Relaxed structures from a DFT study of interstitial F at the prismatic ⟨a⟩ edge dislocation in Ti (P63/mmc)

They can include metastable forms and reference structures, such as a clean host or a free molecule. Learned potentials proposed many of the starting structures, and made any amorphous part.

The defect in the dipole's cell (FTi648), relaxed in PBEsol with the first 424 atoms held:
649
Lattice="39.0903 0 0 1.3669 30.2865 0 0 0 9.1859" pbc="T T T"
Ti 20.424 1.571 0.001
Ti 17.387 1.731 0.001
Ti 5.351 1.794 0.001
Ti 8.366 1.8 0.001
Ti 11.387 1.804 0.001
Ti 14.396 1.802 0.001
Ti 24.913 3.932 0.001
Ti 21.937 4.013 0.001
Ti 0.764 4.079 0.001
Ti 18.945 4.115 0.001
Ti 3.854 4.269 0.001
Ti 6.862 4.295 0.001
Ti 9.87 4.295 0.001
Ti 12.877 4.305 0.001
Ti 15.878 4.289 0.001
Ti 26.432 6.398 0.001
Ti 29.382 6.362 0.001
Ti 32.337 6.375 0.001
Ti 35.302 6.436 0.001
Ti 23.477 6.478 0.001
Ti 38.282 6.525 0.001
Ti 2.228 6.642 0.002
Ti 20.506 6.574 0.001
Ti 17.483 6.685 0.001
Ti 5.391 6.898 0.001
Ti 8.375 6.884 0.002
Ti 11.351 6.891 0.001
Ti 14.333 6.92 0.001
Ti 27.943 8.894 0.002
Ti 30.827 8.877 0.002
Ti 33.71 8.913 0.002
Ti 25.071 8.961 0.001
Ti 36.578 9 0.001
Ti 22.211 9.059 0.001
Ti 39.423 9.109 0.001
Ti 19.377 9.171 0.001
Ti 3.113 9.296 0.001
Ti 16.602 9.344 0.001
Ti 5.839 9.607 0.001
Ti 8.523 9.632 0
Ti 11.192 9.638 0.001
Ti 13.875 9.627 0
Ti 29.385 11.42 0.002
Ti 32.224 11.43 0.001
Ti 26.554 11.479 0.002
Ti 35.054 11.508 0.001
Ti 23.729 11.575 0.001
Ti 37.869 11.627 0.001
Ti 20.923 11.703 0.001
Ti 1.561 11.802 0.001
Ti 18.141 11.864 0.001
Ti 4.327 12.024 0.001
Ti 15.372 12.058 0
Ti 7.117 12.158 0
Ti 9.85 12.176 0
Ti 12.583 12.172 0
Ti 27.993 14.013 0.002
Ti 30.789 13.971 0.002
Ti 25.189 14.102 0.001
Ti 22.401 14.231 0.001
Ti 39.161 14.312 0.001
Ti 19.621 14.385 0.001
Ti 2.85 14.49 0
Ti 16.836 14.532 0
Ti 5.649 14.619 0
Ti 14.035 14.642 0
Ti 8.451 14.713 0
Ti 11.234 14.721 0
Ti 23.858 16.759 0.001
Ti 21.082 16.904 0.001
Ti 18.288 17.035 0.001
Ti 4.19 17.102 0
Ti 15.478 17.134 0
Ti 7.008 17.199 0
Ti 12.66 17.216 0
Ti 9.834 17.254 0
Ti 22.557 19.407 0.001
Ti 19.756 19.527 0.001
Ti 16.933 19.626 0.001
Ti 5.546 19.679 0
Ti 8.393 19.742 0
Ti 14.098 19.705 0
Ti 11.25 19.751 0
Ti 21.252 21.999 0.001
Ti 18.423 22.095 0.001
Ti 6.919 22.209 0
Ti 9.806 22.24 0
Ti 12.693 22.23 0
Ti 15.567 22.177 0
Ti 17.145 24.63 0.001
Ti 20.098 24.551 0.001
Ti 8.299 24.703 0.001
Ti 11.252 24.716 0.001
Ti 14.201 24.69 0
Ti 21.702 26.948 0.001
Ti 6.763 27.138 0.001
Ti 15.732 27.129 0.001
Ti 18.709 27.059 0.001
Ti 9.754 27.17 0.001
Ti 12.748 27.167 0.001
Ti 20.234 29.476 0.001
Ti 8.236 29.614 0.001
Ti 11.249 29.623 0.001
Ti 14.257 29.614 0.001
Ti 17.243 29.571 0.001
Ti 21.884 0.766 2.297
Ti 18.854 0.921 2.297
Ti 3.864 1.004 2.298
Ti 6.856 1.041 2.298
Ti 9.875 1.048 2.298
Ti 12.889 1.037 2.298
Ti 15.872 0.995 2.297
Ti 23.403 3.187 2.298
Ti 20.412 3.292 2.297
Ti 2.346 3.454 2.298
Ti 5.339 3.489 2.298
Ti 8.357 3.471 2.298
Ti 11.383 3.473 2.298
Ti 14.395 3.491 2.297
Ti 17.376 3.454 2.297
Ti 24.949 5.619 2.298
Ti 27.9 5.572 2.298
Ti 22 5.694 2.297
Ti 36.776 5.669 2.298
Ti 0.678 5.772 2.298
Ti 19.022 5.796 2.297
Ti 3.771 5.925 2.298
Ti 6.843 5.861 2.298
Ti 9.865 5.852 2.298
Ti 12.887 5.869 2.298
Ti 15.95 5.94 2.297
Ti 29.377 8.042 2.298
Ti 23.627 8.146 2.298
Ti 26.494 8.072 2.298
Ti 32.266 8.056 2.298
Ti 35.148 8.111 2.298
Ti 20.787 8.239 2.297
Ti 38.002 8.199 2.298
Ti 1.756 8.311 2.298
Ti 7.156 8.42 2.299
Ti 9.861 8.409 2.297
Ti 12.566 8.43 2.298
Ti 17.958 8.35 2.297
Ti 4.507 8.522 2.297
Ti 15.214 8.545 2.297
Ti 27.948 10.547 2.298
Ti 30.805 10.533 2.298
Ti 25.107 10.613 2.298
Ti 33.66 10.571 2.298
Ti 22.278 10.708 2.297
Ti 36.501 10.655 2.298
Ti 19.467 10.822 2.297
Ti 39.325 10.765 2.298
Ti 3.027 10.933 2.298
Ti 8.491 11.031 2.296
Ti 11.216 11.036 2.297
Ti 16.682 10.976 2.297
Ti 5.783 11.106 2.297
Ti 13.925 11.126 2.296
Ti 29.373 13.038 2.298
Ti 26.55 13.103 2.298
Ti 32.21 13.051 2.298
Ti 35.032 13.135 2.298
Ti 23.738 13.198 2.298
Ti 37.844 13.247 2.298
Ti 20.94 13.322 2.297
Ti 1.539 13.408 2.297
Ti 18.159 13.468 2.297
Ti 4.312 13.583 2.297
Ti 15.382 13.616 2.296
Ti 7.101 13.678 2.296
Ti 9.845 13.676 2.296
Ti 12.59 13.691 2.296
Ti 25.184 15.696 2.298
Ti 22.398 15.835 2.297
Ti 19.62 15.993 2.297
Ti 2.842 16.089 2.297
Ti 16.836 16.133 2.297
Ti 5.642 16.208 2.297
Ti 14.029 16.231 2.296
Ti 8.444 16.283 2.297
Ti 11.225 16.29 2.296
Ti 23.875 18.347 2.297
Ti 21.103 18.517 2.297
Ti 18.306 18.656 2.297
Ti 6.988 18.82 2.297
Ti 12.653 18.835 2.297
Ti 15.484 18.76 2.297
Ti 9.82 18.866 2.297
Ti 22.653 21.05 2.297
Ti 19.839 21.173 2.297
Ti 16.987 21.277 2.297
Ti 8.358 21.395 2.297
Ti 11.242 21.402 2.297
Ti 14.12 21.357 2.297
Ti 21.61 23.662 2.297
Ti 15.668 23.847 2.297
Ti 18.626 23.76 2.297
Ti 6.816 23.886 2.297
Ti 9.772 23.919 2.297
Ti 12.721 23.905 2.297
Ti 20.179 26.227 2.297
Ti 17.201 26.312 2.297
Ti 8.265 26.399 2.297
Ti 11.247 26.414 2.297
Ti 14.226 26.38 2.297
Ti 21.695 28.668 2.297
Ti 6.75 28.849 2.297
Ti 15.731 28.833 2.297
Ti 18.706 28.764 2.297
Ti 9.744 28.885 2.297
Ti 12.745 28.879 2.297
Ti 20.424 1.571 4.594
Ti 17.387 1.73 4.594
Ti 5.351 1.794 4.594
Ti 8.366 1.8 4.594
Ti 11.387 1.803 4.594
Ti 14.396 1.802 4.594
Ti 24.913 3.932 4.594
Ti 21.937 4.013 4.594
Ti 0.764 4.079 4.594
Ti 18.945 4.115 4.594
Ti 3.854 4.269 4.594
Ti 6.862 4.295 4.594
Ti 9.87 4.295 4.594
Ti 12.877 4.305 4.594
Ti 15.878 4.289 4.594
Ti 26.432 6.398 4.594
Ti 29.382 6.362 4.594
Ti 32.337 6.375 4.594
Ti 35.302 6.436 4.594
Ti 23.477 6.478 4.594
Ti 38.282 6.525 4.594
Ti 2.228 6.642 4.595
Ti 20.506 6.574 4.594
Ti 17.483 6.685 4.594
Ti 5.39 6.898 4.594
Ti 8.375 6.884 4.595
Ti 11.351 6.89 4.594
Ti 14.332 6.92 4.594
Ti 27.943 8.894 4.594
Ti 30.827 8.877 4.595
Ti 33.71 8.913 4.595
Ti 25.071 8.961 4.594
Ti 36.578 9 4.594
Ti 22.211 9.059 4.594
Ti 39.423 9.109 4.594
Ti 19.377 9.171 4.594
Ti 3.113 9.296 4.594
Ti 16.602 9.344 4.594
Ti 5.839 9.607 4.594
Ti 8.523 9.632 4.593
Ti 11.192 9.638 4.594
Ti 13.875 9.628 4.593
Ti 29.385 11.419 4.595
Ti 32.224 11.43 4.594
Ti 26.554 11.479 4.594
Ti 35.054 11.508 4.594
Ti 23.729 11.575 4.594
Ti 37.869 11.626 4.594
Ti 20.923 11.703 4.594
Ti 1.561 11.802 4.594
Ti 18.142 11.864 4.594
Ti 4.327 12.024 4.593
Ti 15.372 12.058 4.593
Ti 7.117 12.158 4.593
Ti 9.85 12.176 4.593
Ti 12.583 12.172 4.593
Ti 27.993 14.013 4.594
Ti 30.789 13.971 4.595
Ti 25.189 14.102 4.594
Ti 22.401 14.23 4.594
Ti 39.161 14.313 4.594
Ti 19.621 14.385 4.594
Ti 2.85 14.49 4.593
Ti 16.836 14.532 4.593
Ti 5.649 14.619 4.593
Ti 14.035 14.642 4.593
Ti 8.451 14.714 4.593
Ti 11.234 14.721 4.593
Ti 23.858 16.759 4.594
Ti 21.082 16.904 4.594
Ti 18.288 17.035 4.594
Ti 4.19 17.102 4.593
Ti 15.478 17.134 4.593
Ti 7.008 17.199 4.593
Ti 12.66 17.216 4.593
Ti 9.834 17.254 4.593
Ti 22.557 19.407 4.594
Ti 19.756 19.527 4.594
Ti 16.933 19.626 4.593
Ti 5.546 19.679 4.593
Ti 8.393 19.742 4.593
Ti 14.098 19.705 4.593
Ti 11.25 19.751 4.593
Ti 21.252 21.999 4.594
Ti 18.423 22.095 4.593
Ti 6.919 22.209 4.593
Ti 9.806 22.24 4.593
Ti 12.693 22.23 4.593
Ti 15.567 22.177 4.593
Ti 17.145 24.63 4.593
Ti 20.098 24.551 4.594
Ti 8.299 24.703 4.593
Ti 11.252 24.716 4.593
Ti 14.201 24.69 4.593
Ti 21.702 26.948 4.594
Ti 6.763 27.138 4.594
Ti 15.732 27.129 4.594
Ti 18.709 27.059 4.594
Ti 9.754 27.17 4.594
Ti 12.748 27.167 4.594
Ti 20.234 29.476 4.594
Ti 8.236 29.614 4.594
Ti 11.249 29.623 4.594
Ti 14.257 29.615 4.594
Ti 17.243 29.571 4.594
Ti 21.884 0.766 6.89
Ti 18.854 0.92 6.89
Ti 3.864 1.004 6.89
Ti 6.856 1.041 6.891
Ti 9.875 1.048 6.891
Ti 12.889 1.037 6.89
Ti 15.872 0.995 6.89
Ti 23.403 3.187 6.89
Ti 20.412 3.292 6.89
Ti 2.346 3.454 6.891
Ti 5.339 3.489 6.891
Ti 8.357 3.471 6.891
Ti 11.383 3.473 6.891
Ti 14.395 3.491 6.89
Ti 17.376 3.454 6.89
Ti 24.949 5.619 6.891
Ti 27.901 5.572 6.891
Ti 22 5.694 6.89
Ti 36.776 5.669 6.891
Ti 0.678 5.773 6.891
Ti 19.022 5.796 6.89
Ti 3.771 5.925 6.891
Ti 6.843 5.861 6.89
Ti 9.865 5.852 6.891
Ti 12.887 5.869 6.891
Ti 15.95 5.94 6.89
Ti 29.377 8.042 6.891
Ti 23.627 8.146 6.891
Ti 26.494 8.072 6.891
Ti 32.266 8.056 6.891
Ti 35.148 8.111 6.891
Ti 20.787 8.239 6.89
Ti 38.002 8.199 6.891
Ti 1.756 8.311 6.891
Ti 7.156 8.42 6.893
Ti 9.861 8.409 6.89
Ti 12.566 8.43 6.89
Ti 17.958 8.35 6.89
Ti 4.507 8.522 6.89
Ti 15.214 8.545 6.89
Ti 27.948 10.547 6.891
Ti 30.805 10.533 6.891
Ti 25.107 10.613 6.891
Ti 33.66 10.571 6.891
Ti 22.278 10.708 6.89
Ti 36.501 10.655 6.891
Ti 19.467 10.822 6.89
Ti 39.325 10.765 6.891
Ti 3.027 10.933 6.891
Ti 8.491 11.031 6.889
Ti 11.216 11.037 6.89
Ti 16.682 10.977 6.89
Ti 5.783 11.106 6.89
Ti 13.925 11.126 6.889
Ti 29.373 13.038 6.891
Ti 26.55 13.103 6.891
Ti 32.21 13.051 6.891
Ti 35.033 13.135 6.891
Ti 23.738 13.198 6.891
Ti 37.844 13.247 6.891
Ti 20.94 13.322 6.89
Ti 1.539 13.408 6.89
Ti 18.159 13.468 6.89
Ti 4.312 13.583 6.89
Ti 15.382 13.616 6.889
Ti 7.101 13.678 6.889
Ti 9.845 13.676 6.89
Ti 12.59 13.691 6.889
Ti 25.184 15.696 6.891
Ti 22.398 15.835 6.89
Ti 19.62 15.993 6.89
Ti 2.842 16.089 6.89
Ti 16.835 16.133 6.89
Ti 5.642 16.209 6.89
Ti 14.029 16.231 6.89
Ti 8.444 16.283 6.89
Ti 11.226 16.29 6.89
Ti 23.875 18.347 6.89
Ti 21.103 18.517 6.89
Ti 18.306 18.656 6.89
Ti 6.988 18.82 6.89
Ti 12.653 18.835 6.89
Ti 15.484 18.76 6.89
Ti 9.82 18.866 6.89
Ti 22.653 21.05 6.89
Ti 19.839 21.173 6.89
Ti 16.987 21.277 6.89
Ti 8.358 21.395 6.89
Ti 11.242 21.402 6.89
Ti 14.12 21.357 6.89
Ti 21.61 23.662 6.89
Ti 15.668 23.847 6.89
Ti 18.626 23.76 6.89
Ti 6.816 23.886 6.89
Ti 9.772 23.919 6.89
Ti 12.721 23.905 6.89
Ti 20.179 26.227 6.89
Ti 17.201 26.312 6.89
Ti 8.265 26.399 6.89
Ti 11.247 26.414 6.89
Ti 14.226 26.38 6.89
Ti 21.695 28.668 6.89
Ti 6.75 28.849 6.89
Ti 15.731 28.832 6.89
Ti 18.706 28.764 6.89
Ti 9.744 28.885 6.89
Ti 12.745 28.879 6.89
Ti 26.385 1.425 0.001
Ti 29.383 1.389 0.002
Ti 32.385 1.392 0.003
Ti 23.408 1.482 0.001
Ti 35.38 1.468 0.001
Ti 38.383 1.557 0.002
Ti 2.353 1.723 0.001
Ti 27.893 3.875 0.002
Ti 30.873 3.865 0.001
Ti 33.862 3.906 0.002
Ti 36.85 3.981 0.001
Ti 33.588 14.028 0
Ti 36.387 14.14 0.002
Ti 26.632 16.626 0.002
Ti 29.408 16.564 0.002
Ti 32.141 16.562 0.002
Ti 37.692 16.821 0.004
Ti 1.382 16.985 0.003
Ti 28.066 19.145 0.003
Ti 30.768 19.216 0.002
Ti 25.327 19.26 0.001
Ti 36.205 19.306 0.011
Ti 2.714 19.582 0
Ti 26.775 21.728 0.001
Ti 29.413 21.848 0.012
Ti 24.06 21.888 0.002
Ti 32.101 21.85 0.015
Ti 37.469 21.925 0.001
Ti 1.204 22.046 0.004
Ti 4.049 22.139 0
Ti 26.185 24.337 0
Ti 35.361 24.344 0.015
Ti 29.224 24.412 0.005
Ti 32.254 24.419 0.017
Ti 23.081 24.453 0.002
Ti 5.346 24.655 0.002
Ti 24.734 26.791 0.001
Ti 33.804 26.783 0.014
Ti 39.878 26.976 0.002
Ti 32.247 29.218 0.01
Ti 23.262 29.322 0.001
Ti 35.301 29.251 0.012
Ti 5.244 29.576 0.001
Ti 33.712 23.263 2.228
Ti 32.225 26.023 2.238
Ti 35.348 26.046 2.229
Ti 24.874 0.683 2.297
Ti 27.872 0.657 2.295
Ti 30.889 0.654 2.301
Ti 33.903 0.692 2.298
Ti 36.901 0.773 2.295
Ti 0.872 0.937 2.297
Ti 26.384 3.131 2.298
Ti 29.379 3.103 2.3
Ti 32.374 3.122 2.295
Ti 35.37 3.181 2.3
Ti 38.374 3.285 2.298
Ti 30.855 5.566 2.298
Ti 33.813 5.604 2.297
Ti 30.779 15.537 2.299
Ti 27.978 15.592 2.298
Ti 33.585 15.612 2.298
Ti 36.382 15.737 2.298
Ti 39.16 15.912 2.298
Ti 29.404 18.077 2.298
Ti 32.133 18.076 2.296
Ti 26.636 18.167 2.299
Ti 34.908 18.19 2.297
Ti 37.671 18.428 2.297
Ti 1.348 18.607 2.3
Ti 4.159 18.727 2.297
Ti 28.109 20.616 2.3
Ti 30.76 20.621 2.295
Ti 33.425 20.589 2.281
Ti 25.402 20.858 2.299
Ti 36.1 20.961 2.299
Ti 38.869 21.12 2.301
Ti 2.622 21.234 2.296
Ti 5.482 21.333 2.297
Ti 27.778 23.342 2.302
Ti 30.743 23.37 2.302
Ti 24.644 23.552 2.301
Ti 36.966 23.61 2.266
Ti 39.968 23.724 2.298
Ti 3.855 23.808 2.299
Ti 26.248 25.967 2.298
Ti 29.256 25.977 2.283
Ti 23.174 26.124 2.298
Ti 38.38 26.173 2.283
Ti 2.3 26.268 2.294
Ti 5.281 26.345 2.297
Ti 24.736 28.515 2.297
Ti 27.726 28.471 2.297
Ti 30.734 28.47 2.286
Ti 33.783 28.49 2.284
Ti 36.818 28.532 2.282
Ti 39.859 28.707 2.3
Ti 3.764 28.789 2.296
F 33.822 25.068 3.446
Ti 26.389 1.422 4.591
Ti 29.386 1.381 4.596
Ti 32.386 1.411 4.595
Ti 23.41 1.481 4.594
Ti 35.377 1.465 4.596
Ti 38.38 1.553 4.59
Ti 2.352 1.723 4.595
Ti 27.893 3.875 4.593
Ti 30.876 3.866 4.595
Ti 33.859 3.908 4.593
Ti 36.85 3.981 4.594
Ti 33.588 14.029 4.595
Ti 36.387 14.141 4.594
Ti 26.631 16.626 4.595
Ti 29.409 16.565 4.595
Ti 32.143 16.564 4.593
Ti 34.926 16.65 4.596
Ti 37.691 16.825 4.592
Ti 1.382 16.985 4.592
Ti 28.066 19.145 4.593
Ti 33.464 19.14 4.6
Ti 30.765 19.219 4.592
Ti 25.328 19.26 4.596
Ti 36.208 19.312 4.585
Ti 38.984 19.473 4.598
Ti 2.712 19.585 4.595
Ti 26.778 21.731 4.588
Ti 34.716 21.722 4.64
Ti 32.094 21.837 4.57
Ti 24.06 21.888 4.594
Ti 29.422 21.856 4.609
Ti 1.205 22.045 4.587
Ti 37.454 21.958 4.606
Ti 4.046 22.138 4.594
Ti 26.191 24.336 4.598
Ti 35.46 24.293 4.642
Ti 29.225 24.408 4.605
Ti 23.082 24.453 4.593
Ti 38.482 24.474 4.607
Ti 2.387 24.586 4.595
Ti 5.346 24.656 4.591
Ti 24.736 26.791 4.591
Ti 27.73 26.785 4.59
Ti 30.747 26.789 4.598
Ti 36.826 26.803 4.601
Ti 39.871 26.97 4.587
Ti 3.779 27.078 4.592
Ti 29.241 29.232 4.59
Ti 32.289 29.211 4.607
Ti 23.264 29.322 4.593
Ti 26.245 29.259 4.596
Ti 35.267 29.254 4.601
Ti 38.277 29.324 4.594
Ti 2.244 29.485 4.595
Ti 5.244 29.574 4.592
Ti 32.215 24.379 4.684
Ti 33.815 26.847 4.687
Ti 24.876 0.686 6.889
Ti 27.866 0.66 6.89
Ti 30.888 0.662 6.892
Ti 33.904 0.693 6.894
Ti 36.91 0.779 6.889
Ti 0.868 0.938 6.89
Ti 26.384 3.131 6.89
Ti 29.377 3.107 6.889
Ti 32.377 3.125 6.895
Ti 35.37 3.184 6.89
Ti 38.375 3.285 6.89
Ti 30.855 5.567 6.891
Ti 33.813 5.604 6.891
Ti 30.779 15.538 6.891
Ti 27.978 15.591 6.891
Ti 33.584 15.617 6.891
Ti 36.384 15.736 6.89
Ti 39.16 15.914 6.89
Ti 29.404 18.077 6.891
Ti 32.132 18.081 6.889
Ti 26.637 18.165 6.892
Ti 34.917 18.206 6.887
Ti 37.667 18.415 6.893
Ti 1.354 18.598 6.89
Ti 4.162 18.728 6.889
Ti 28.105 20.61 6.891
Ti 30.755 20.61 6.893
Ti 33.403 20.624 6.894
Ti 25.404 20.863 6.891
Ti 36.131 20.915 6.892
Ti 38.886 21.124 6.889
Ti 2.621 21.236 6.89
Ti 5.483 21.331 6.889
Ti 27.773 23.333 6.899
Ti 30.742 23.369 6.923
Ti 33.746 23.368 6.9
Ti 24.639 23.554 6.891
Ti 36.928 23.603 6.925
Ti 39.979 23.707 6.888
Ti 3.863 23.81 6.888
Ti 26.244 25.972 6.888
Ti 29.24 25.961 6.881
Ti 32.26 26.004 6.887
Ti 35.299 25.995 6.881
Ti 23.174 26.124 6.89
Ti 38.407 26.17 6.88
Ti 2.299 26.27 6.89
Ti 5.282 26.344 6.889
Ti 24.734 28.514 6.89
Ti 27.736 28.465 6.889
Ti 30.745 28.488 6.877
Ti 33.789 28.511 6.922
Ti 36.792 28.545 6.881
Ti 39.856 28.697 6.887
Ti 3.768 28.79 6.889
Ti 36.839 26.796 9.15
Ti 34.927 16.648 9.183
Ti 33.466 19.127 9.176
Ti 38.991 19.471 9.185
Ti 34.733 21.73 9.167
Ti 38.514 24.487 9.178
Ti 2.395 24.581 9.184
Ti 27.713 26.785 9.184
Ti 30.725 26.812 9.16
Ti 3.783 27.078 9.185
Ti 29.229 29.233 9.182
Ti 26.242 29.262 9.184
Ti 38.29 29.323 9.177
Ti 2.243 29.485 9.185
